Relaxed surfaces of OCu2 (I41/amd)

Miller indices refer to the conventional cell with roughly a = 3.7 Å, c = 9.6 Å. A slab's termination, or an adsorbate's site, needn't be the most stable one. Unless it was free, the lattice is the bulk crystal's, which may come from another functional.

A (001) slab (8 Cu and 4 O atoms), relaxed in r2SCAN:
12
Lattice="3.7021 0 0 0 3.7021 0 0 0 22.3323" pbc="T T F"
O 1.851 0 7.167
Cu 0 0 7.311
Cu 1.851 1.851 7.506
Cu 0 1.851 9.509
O 0 0 9.91
Cu 1.851 0 10.214
Cu 1.851 1.851 12.119
O 0 1.851 12.422
Cu 0 0 12.824
Cu 1.851 0 14.826
Cu 0 1.851 15.021
O 1.851 1.851 15.165

A (001) slab with H added as an adsorbate (32 Cu, 1 H and 16 O atoms), relaxed in r2SCAN with the first 24 atoms held:
49
Lattice="7.4042 0 0 0 7.4042 0 0 0 22.3323" pbc="T T F"
O 1.851 0 5.917
O 5.553 0 5.917
O 1.851 3.702 5.917
O 5.553 3.702 5.917
Cu 0 0 6.061
Cu 3.702 0 6.061
Cu 0 3.702 6.061
Cu 3.702 3.702 6.061
Cu 1.851 1.851 6.256
Cu 5.553 1.851 6.256
Cu 1.851 5.553 6.256
Cu 5.553 5.553 6.256
Cu 0 1.851 8.259
Cu 3.702 1.851 8.259
Cu 0 5.553 8.259
Cu 3.702 5.553 8.259
O 0 0 8.66
O 3.702 0 8.66
O 0 3.702 8.66
O 3.702 3.702 8.66
Cu 1.851 0 8.964
Cu 5.553 0 8.964
Cu 1.851 3.702 8.964
Cu 5.553 3.702 8.964
Cu 1.848 1.863 10.862
Cu 5.541 1.864 10.861
Cu 1.848 5.541 10.862
Cu 5.541 5.54 10.861
O 7.396 1.872 11.144
O 7.396 5.527 11.141
O 3.694 1.851 11.193
O 3.694 5.554 11.195
Cu 7.395 7.401 11.471
Cu 3.692 0 11.606
Cu 3.693 3.702 11.622
Cu 7.396 3.7 11.696
H 7.401 7.395 13.385
Cu 5.542 3.689 13.638
Cu 1.825 7.391 13.557
Cu 5.556 7.392 13.555
Cu 7.396 1.839 13.749
Cu 1.841 3.689 13.654
Cu 3.692 1.821 13.794
Cu 3.692 5.547 13.796
Cu 7.396 5.533 13.752
O 1.858 1.856 13.983
O 5.528 1.856 13.976
O 1.857 5.522 13.983
O 5.529 5.523 13.976

A (001) slab with H added as an adsorbate (32 Cu, 1 H and 16 O atoms), relaxed in r2SCAN with the first 24 atoms held:
49
Lattice="7.4042 0 0 0 7.4042 0 0 0 22.3323" pbc="T T F"
O 1.851 0 5.917
O 5.553 0 5.917
O 1.851 3.702 5.917
O 5.553 3.702 5.917
Cu 0 0 6.061
Cu 3.702 0 6.061
Cu 0 3.702 6.061
Cu 3.702 3.702 6.061
Cu 1.851 1.851 6.256
Cu 5.553 1.851 6.256
Cu 1.851 5.553 6.256
Cu 5.553 5.553 6.256
Cu 0 1.851 8.259
Cu 3.702 1.851 8.259
Cu 0 5.553 8.259
Cu 3.702 5.553 8.259
O 0 0 8.66
O 3.702 0 8.66
O 0 3.702 8.66
O 3.702 3.702 8.66
Cu 1.851 0 8.964
Cu 5.553 0 8.964
Cu 1.851 3.702 8.964
Cu 5.553 3.702 8.964
Cu 5.524 5.551 10.844
Cu 5.534 1.853 10.851
Cu 1.821 5.537 10.97
O 3.69 1.854 11.119
O 3.688 5.551 11.108
O 7.359 5.551 11.115
O 7.366 1.853 11.197
Cu 1.828 1.827 11.376
Cu 3.68 3.704 11.433
Cu 3.694 7.402 11.442
Cu 7.356 3.708 11.459
Cu 7.345 7.397 11.469
Cu 1.825 3.823 13.143
Cu 1.828 7.255 13.088
Cu 5.494 3.695 13.448
Cu 5.498 7.373 13.457
Cu 3.566 1.82 13.724
O 5.481 1.829 13.669
Cu 7.379 1.839 13.795
O 5.506 5.533 13.86
Cu 3.64 5.556 13.887
Cu 7.373 5.557 13.879
O 1.803 5.57 14.101
O 1.776 2.039 14.451
H 1.795 2.212 15.401

A (001) slab with H added as an adsorbate (32 Cu, 1 H and 16 O atoms, net moment 0.8 μB), relaxed in r2SCAN with the first 24 atoms held:
49
Lattice="7.4042 0 0 0 7.4042 0 0 0 22.3323" pbc="T T F"
O 1.851 0 5.917
O 5.553 0 5.917
O 1.851 3.702 5.917
O 5.553 3.702 5.917
Cu 0 0 6.061
Cu 3.702 0 6.061
Cu 0 3.702 6.061
Cu 3.702 3.702 6.061
Cu 1.851 1.851 6.256
Cu 5.553 1.851 6.256
Cu 1.851 5.553 6.256
Cu 5.553 5.553 6.256
Cu 0 1.851 8.259
Cu 3.702 1.851 8.259
Cu 0 5.553 8.259
Cu 3.702 5.553 8.259
O 0 0 8.66
O 3.702 0 8.66
O 0 3.702 8.66
O 3.702 3.702 8.66
Cu 1.851 0 8.964
Cu 5.553 0 8.964
Cu 1.851 3.702 8.964
Cu 5.553 3.702 8.964
Cu 1.845 1.847 10.896
Cu 5.558 1.846 10.896
Cu 1.845 5.561 10.893
Cu 5.558 5.561 10.893
O 3.701 1.846 11.104
O 3.701 5.563 11.103
O -0.001 1.852 11.245
O 7.403 5.556 11.242
Cu 3.701 3.705 11.406
Cu -0.001 0.002 11.473
Cu 7.403 3.704 11.489
Cu 3.701 0.002 11.611
Cu 1.785 0.013 13.504
Cu 5.616 0.012 13.502
Cu 2.054 3.712 13.486
Cu 5.35 3.713 13.486
O 1.861 1.835 13.839
Cu 3.701 1.766 13.805
O 5.541 1.834 13.835
O 1.862 5.592 13.824
O 5.54 5.592 13.824
Cu 3.701 5.664 13.793
Cu -0.001 2.25 13.881
Cu 7.403 5.198 13.868
H 7.398 3.725 14.595

A (001) slab with O added as an adsorbate (32 Cu and 17 O atoms, net moment 2 μB), relaxed in r2SCAN with the first 24 atoms held:
49
Lattice="7.4042 0 0 0 7.4042 0 0 0 22.3323" pbc="T T F"
O 1.851 0 5.917
O 5.553 0 5.917
O 1.851 3.702 5.917
O 5.553 3.702 5.917
Cu 0 0 6.061
Cu 3.702 0 6.061
Cu 0 3.702 6.061
Cu 3.702 3.702 6.061
Cu 1.851 1.851 6.256
Cu 5.553 1.851 6.256
Cu 1.851 5.553 6.256
Cu 5.553 5.553 6.256
Cu 0 1.851 8.259
Cu 3.702 1.851 8.259
Cu 0 5.553 8.259
Cu 3.702 5.553 8.259
O 0 0 8.66
O 3.702 0 8.66
O 0 3.702 8.66
O 3.702 3.702 8.66
Cu 1.851 0 8.964
Cu 5.553 0 8.964
Cu 1.851 3.702 8.964
Cu 5.553 3.702 8.964
Cu 1.866 1.916 10.867
Cu 5.543 1.917 10.871
Cu 1.865 5.489 10.866
Cu 5.543 5.488 10.869
O 0.002 1.901 11.052
O 0.002 5.505 11.056
O 3.704 1.855 11.228
O 3.704 5.549 11.224
Cu 0.003 0.002 11.276
Cu 3.704 0 11.567
Cu 3.701 3.703 11.74
Cu 0.01 3.702 11.803
O 0.008 0.005 13.233
Cu 2 0.005 13.709
Cu 5.417 0.006 13.693
Cu 1.884 3.707 13.714
Cu 5.531 3.707 13.696
Cu 0.007 1.997 13.814
Cu 0.007 5.417 13.812
Cu 3.708 1.926 13.9
Cu 3.708 5.489 13.895
O 1.881 1.88 14.047
O 5.536 1.88 14.03
O 1.881 5.534 14.043
O 5.536 5.534 14.025

A (001) slab with O added as an adsorbate (32 Cu and 17 O atoms, net moment 2 μB), relaxed in r2SCAN with the first 24 atoms held:
49
Lattice="7.4042 0 0 0 7.4042 0 0 0 22.3323" pbc="T T F"
O 1.851 0 5.917
O 5.553 0 5.917
O 1.851 3.702 5.917
O 5.553 3.702 5.917
Cu 0 0 6.061
Cu 3.702 0 6.061
Cu 0 3.702 6.061
Cu 3.702 3.702 6.061
Cu 1.851 1.851 6.256
Cu 5.553 1.851 6.256
Cu 1.851 5.553 6.256
Cu 5.553 5.553 6.256
Cu 0 1.851 8.259
Cu 3.702 1.851 8.259
Cu 0 5.553 8.259
Cu 3.702 5.553 8.259
O 0 0 8.66
O 3.702 0 8.66
O 0 3.702 8.66
O 3.702 3.702 8.66
Cu 1.851 0 8.964
Cu 5.553 0 8.964
Cu 1.851 3.702 8.964
Cu 5.553 3.702 8.964
Cu 1.826 5.529 10.918
Cu 5.554 5.6 10.92
Cu 5.568 1.798 10.996
Cu 1.845 1.887 10.98
O 3.694 5.543 11.029
O 3.706 1.854 11.052
O 0.009 1.851 11.233
O 7.387 5.553 11.242
Cu 3.635 7.4 11.285
Cu 3.748 3.699 11.441
Cu 0.015 0.005 11.465
Cu 7.377 3.698 11.511
Cu 5.367 7.32 13.072
Cu 1.922 3.598 13.401
O 1.937 5.459 13.439
Cu 5.719 3.709 13.587
Cu 3.762 5.422 13.75
Cu 2.041 7.399 13.711
O 5.678 1.885 13.769
O 2.056 1.841 13.856
Cu 3.859 1.858 13.853
O 5.602 5.522 13.888
Cu 0.09 5.607 13.995
Cu 7.004 0.911 14.531
O 0.704 7.061 15.085

A (001) slab (32 Cu and 16 O atoms), relaxed in r2SCAN with the first 24 atoms held:
48
Lattice="7.4042 0 0 0 7.4042 0 0 0 22.3323" pbc="T T F"
O 1.851 0 5.917
O 5.553 0 5.917
O 1.851 3.702 5.917
O 5.553 3.702 5.917
Cu 0 0 6.061
Cu 3.702 0 6.061
Cu 0 3.702 6.061
Cu 3.702 3.702 6.061
Cu 1.851 1.851 6.256
Cu 5.553 1.851 6.256
Cu 1.851 5.553 6.256
Cu 5.553 5.553 6.256
Cu 0 1.851 8.259
Cu 3.702 1.851 8.259
Cu 0 5.553 8.259
Cu 3.702 5.553 8.259
O 0 0 8.66
O 3.702 0 8.66
O 0 3.702 8.66
O 3.702 3.702 8.66
Cu 1.851 0 8.964
Cu 5.553 0 8.964
Cu 1.851 3.702 8.964
Cu 5.553 3.702 8.964
Cu 1.844 1.851 10.867
Cu 5.547 1.851 10.867
Cu 1.844 5.554 10.868
Cu 5.546 5.554 10.869
O 3.695 1.849 11.169
O 7.398 1.849 11.169
O 3.695 5.552 11.168
O 7.398 5.552 11.17
Cu 3.695 3.7 11.567
Cu 7.399 3.7 11.563
Cu 3.695 7.402 11.567
Cu 7.399 7.402 11.573
Cu 1.844 3.675 13.569
Cu 5.547 3.675 13.565
Cu 1.845 7.377 13.569
Cu 5.545 7.376 13.565
Cu 3.696 1.819 13.769
Cu 7.398 1.817 13.77
Cu 3.696 5.52 13.77
Cu 7.398 5.522 13.77
O 1.845 1.824 13.912
O 5.547 1.824 13.904
O 1.845 5.526 13.908
O 5.547 5.526 13.907
